Relaxed crystal structures

BaPdF4 (I4/mcm), relaxed in r2SCAN+rVV10:
{"group": "I4/mcm", "cell": {"a": 6.145, "c": 10.817}, "sites": [["Ba", "4a", 0, 0, 0.25], ["Pd", "4d", 0, 0.5, 0], ["F", "16l", 0.1621, 0.6621, 0.1281]]}

Ba2ZnF6 (I4/mmm), relaxed in r2SCAN+rVV10:
{"group": "I4/mmm", "cell": {"a": 4.102, "c": 15.793}, "sites": [["Ba", "4e", 0, 0, 0.3502], ["Zn", "2a", 0, 0, 0], ["F", "4c", 0, 0.5, 0], ["F", "4d", 0, 0.5, 0.25], ["F", "4e", 0, 0, 0.1222]]}

BaAu2F4 (P4/mmm), relaxed in r2SCAN+rVV10:
{"group": "P4/mmm", "cell": {"a": 4.319, "c": 7.034}, "sites": [["Ba", "1a", 0, 0, 0], ["Au", "2e", 0, 0.5, 0.5], ["F", "4i", 0, 0.5, 0.2118]]}

Ag2BaF4 (P4/mmm), relaxed in r2SCAN:
{"group": "P4/mmm", "cell": {"a": 4.351, "c": 7.131}, "sites": [["Ba", "1a", 0, 0, 0], ["Ag", "2e", 0, 0.5, 0.5], ["F", "4i", 0, 0.5, 0.2131]]}

BaTeF6 (R-3m), relaxed in r2SCAN+rVV10:
{"group": "R-3m", "cell": {"a": 7.554, "c": 7.626}, "sites": [["Ba", "3a", 0, 0, 0], ["Te", "3b", 0, 0, 0.5], ["F", "18h", 0.1214, 0.8786, 0.6754]]}

Ba3TeF4 (P4/mmm), relaxed in r2SCAN+rVV10:
{"group": "P4/mmm", "cell": {"a": 4.355, "c": 10.035}, "sites": [["Ba", "1a", 0, 0, 0], ["Ba", "2h", 0.5, 0.5, 0.302], ["Te", "1b", 0, 0, 0.5], ["F", "4i", 0, 0.5, 0.1522]]}

Ba2TeF2 (P4/mmm), relaxed in r2SCAN+rVV10:
{"group": "P4/mmm", "cell": {"a": 4.314, "c": 14.299}, "sites": [["Ba", "1a", 0, 0, 0], ["Ba", "2h", 0.5, 0.5, 0.2144], ["Ba", "1d", 0.5, 0.5, 0.5], ["Te", "2g", 0, 0, 0.354], ["F", "4i", 0, 0.5, 0.1079]]}

Ba5Te3F4 (P4/mmm), relaxed in r2SCAN+rVV10:
{"group": "P4/mmm", "cell": {"a": 4.328, "c": 18.128}, "sites": [["Te", "1a", 0, 0, 0], ["Ba", "2h", 0.5, 0.5, 0.1099], ["F", "4i", 0, 0.5, 0.1925], ["Ba", "2g", 0, 0, 0.2752], ["Te", "2h", 0.5, 0.5, 0.385], ["Ba", "1b", 0, 0, 0.5]]}

BaGeF4 (P4/nmm), relaxed in r2SCAN:
{"group": "P4/nmm", "origin": 2, "cell": {"a": 4.257, "c": 10.585}, "sites": [["Ba", "2c", 0.25, 0.25, 0.1456], ["Ge", "2c", 0.25, 0.25, 0.6248], ["F", "2a", 0.75, 0.25, 0], ["F", "2c", 0.25, 0.25, 0.8013], ["F", "4f", 0.75, 0.25, 0.3299]]}

BaPoF4 (I4/mcm), relaxed in r2SCAN:
{"group": "I4/mcm", "cell": {"a": 6.257, "c": 12.195}, "sites": [["Ba", "4a", 0, 0, 0.25], ["Po", "4d", 0, 0.5, 0], ["F", "16l", 0.1628, 0.6628, 0.1414]]}

Ba5Po3F4 (P4/mmm), relaxed in r2SCAN+rVV10:
{"group": "P4/mmm", "cell": {"a": 4.398, "c": 18.283}, "sites": [["Po", "1a", 0, 0, 0], ["Ba", "2h", 0.5, 0.5, 0.1116], ["F", "4i", 0, 0.5, 0.1916], ["Ba", "2g", 0, 0, 0.2715], ["Po", "2h", 0.5, 0.5, 0.3836], ["Ba", "1b", 0, 0, 0.5]]}

Ba5Te3F4 (P4/mmm), relaxed in r2SCAN:
{"group": "P4/mmm", "cell": {"a": 4.354, "c": 18.283}, "sites": [["Te", "1a", 0, 0, 0], ["Ba", "2h", 0.5, 0.5, 0.1102], ["F", "4i", 0, 0.5, 0.1925], ["Ba", "2g", 0, 0, 0.2748], ["Te", "2h", 0.5, 0.5, 0.385], ["Ba", "1b", 0, 0, 0.5]]}
